Relaxed structures: Ag(111) on TiC(110) (rock salt structure)

The metal film is strained to fit the substrate, and the learned potential PET-MAD placed it. DFT then relaxed the substrate's upper half and the film's two nearest planes, with the rest of the film rigid.

The substrate's slab alone (42 C and 42 Ti atoms), relaxed in r2SCAN+rVV10:
84
Lattice="-6.1106 4.3209 0 -9.1659 -8.6417 0 0 0 28.0342" pbc="T T F"
C -9.167 -6.48 5.5
C -12.222 -2.159 5.5
C -9.167 -2.159 5.5
C -6.112 -2.159 5.5
C -3.056 -2.159 5.5
C -6.112 2.162 5.5
C -3.056 2.162 5.5
Ti -12.22 -4.321 5.62
Ti -9.165 -4.321 5.62
Ti -6.11 -4.321 5.62
Ti -9.165 0 5.62
Ti -6.11 0 5.62
Ti -3.055 0 5.62
Ti -6.11 4.321 5.62
Ti -10.694 -6.481 6.975
Ti -7.638 -6.481 6.975
C -13.749 -4.32 6.951
C -10.693 -4.32 6.951
C -7.638 -4.32 6.951
C -4.583 -4.32 6.951
Ti -10.694 -2.16 6.975
Ti -7.638 -2.16 6.975
Ti -4.583 -2.16 6.975
C -7.638 0.001 6.951
C -4.583 0.001 6.951
C -1.527 0.001 6.951
Ti -7.638 2.161 6.975
Ti -4.583 2.161 6.975
C -9.166 -6.481 8.559
Ti -12.221 -4.321 8.559
Ti -9.166 -4.321 8.559
Ti -6.111 -4.321 8.559
C -12.221 -2.16 8.559
C -9.166 -2.16 8.559
C -6.111 -2.16 8.559
C -3.055 -2.16 8.559
Ti -9.166 0 8.559
Ti -6.111 0 8.559
Ti -3.055 0 8.559
Ti 0 0 8.559
C -6.111 2.16 8.559
C -3.055 2.16 8.559
Ti -10.693 -6.481 10.004
Ti -7.638 -6.481 10.004
C -13.748 -4.321 10.026
C -10.693 -4.321 10.026
C -7.638 -4.321 10.026
C -4.583 -4.321 10.026
Ti -10.693 -2.16 10.004
Ti -7.638 -2.16 10.004
Ti -4.583 -2.16 10.004
C -7.638 0 10.026
C -4.583 0 10.026
C -1.527 0 10.026
Ti -7.638 2.161 10.004
Ti -4.583 2.161 10.004
C -9.166 -6.481 11.64
Ti -12.221 -4.321 11.626
Ti -9.166 -4.321 11.626
Ti -6.11 -4.321 11.626
C -12.221 -2.16 11.64
C -9.166 -2.16 11.64
C -6.11 -2.16 11.64
C -3.055 -2.16 11.64
Ti -9.166 0 11.626
Ti -6.11 0 11.626
Ti -3.055 0 11.626
Ti 0 0 11.626
C -6.11 2.161 11.64
C -3.055 2.161 11.64
Ti -10.693 -6.481 12.96
Ti -7.638 -6.481 12.96
Ti -10.693 -2.16 12.96
Ti -7.638 -2.16 12.96
Ti -4.583 -2.16 12.96
Ti -7.638 2.161 12.96
Ti -4.583 2.161 12.96
C -13.748 -4.321 13.075
C -10.693 -4.321 13.075
C -7.638 -4.321 13.075
C -4.582 -4.321 13.075
C -7.638 0 13.075
C -4.582 0 13.075
C -1.527 0 13.075

The strained film alone (52 Ag atoms), relaxed in r2SCAN+rVV10:
52
Lattice="-6.1106 4.3209 0 -9.1659 -8.6417 0 0 0 28.0342" pbc="T T F"
Ag -9.886 -5.92 15.426
Ag -7.065 -5.587 15.426
Ag -14.351 -3.925 15.426
Ag -11.531 -3.593 15.426
Ag -8.71 -3.261 15.426
Ag -5.89 -2.928 15.426
Ag -3.07 -2.596 15.426
Ag -10.356 -0.934 15.426
Ag -7.535 -0.602 15.426
Ag -4.715 -0.269 15.426
Ag -1.895 0.063 15.426
Ag -6.36 2.057 15.426
Ag -3.54 2.39 15.426
Ag -11.184 -6.941 17.787
Ag -8.364 -6.609 17.787
Ag -12.83 -4.614 17.787
Ag -10.009 -4.282 17.787
Ag -7.189 -3.95 17.787
Ag -4.369 -3.617 17.787
Ag -11.655 -1.955 17.787
Ag -8.834 -1.623 17.787
Ag -6.014 -1.291 17.787
Ag -3.194 -0.958 17.787
Ag -7.659 1.036 17.787
Ag -4.839 1.368 17.787
Ag -6.484 3.695 17.787
Ag -9.681 -7.645 20.129
Ag -11.326 -5.318 20.129
Ag -8.506 -4.986 20.129
Ag -5.686 -4.653 20.129
Ag -12.971 -2.991 20.129
Ag -10.151 -2.659 20.129
Ag -7.331 -2.327 20.129
Ag -4.511 -1.994 20.129
Ag -8.976 0 20.129
Ag -6.156 0.332 20.129
Ag -3.335 0.665 20.129
Ag -7.801 2.659 20.129
Ag -4.981 2.991 20.129
Ag -9.838 -5.983 22.482
Ag -7.017 -5.65 22.482
Ag -14.303 -3.988 22.482
Ag -11.483 -3.656 22.482
Ag -8.663 -3.324 22.482
Ag -5.842 -2.991 22.482
Ag -3.022 -2.659 22.482
Ag -10.308 -0.997 22.482
Ag -7.488 -0.665 22.482
Ag -4.667 -0.332 22.482
Ag -1.847 0 22.482
Ag -6.312 1.994 22.482
Ag -3.492 2.327 22.482
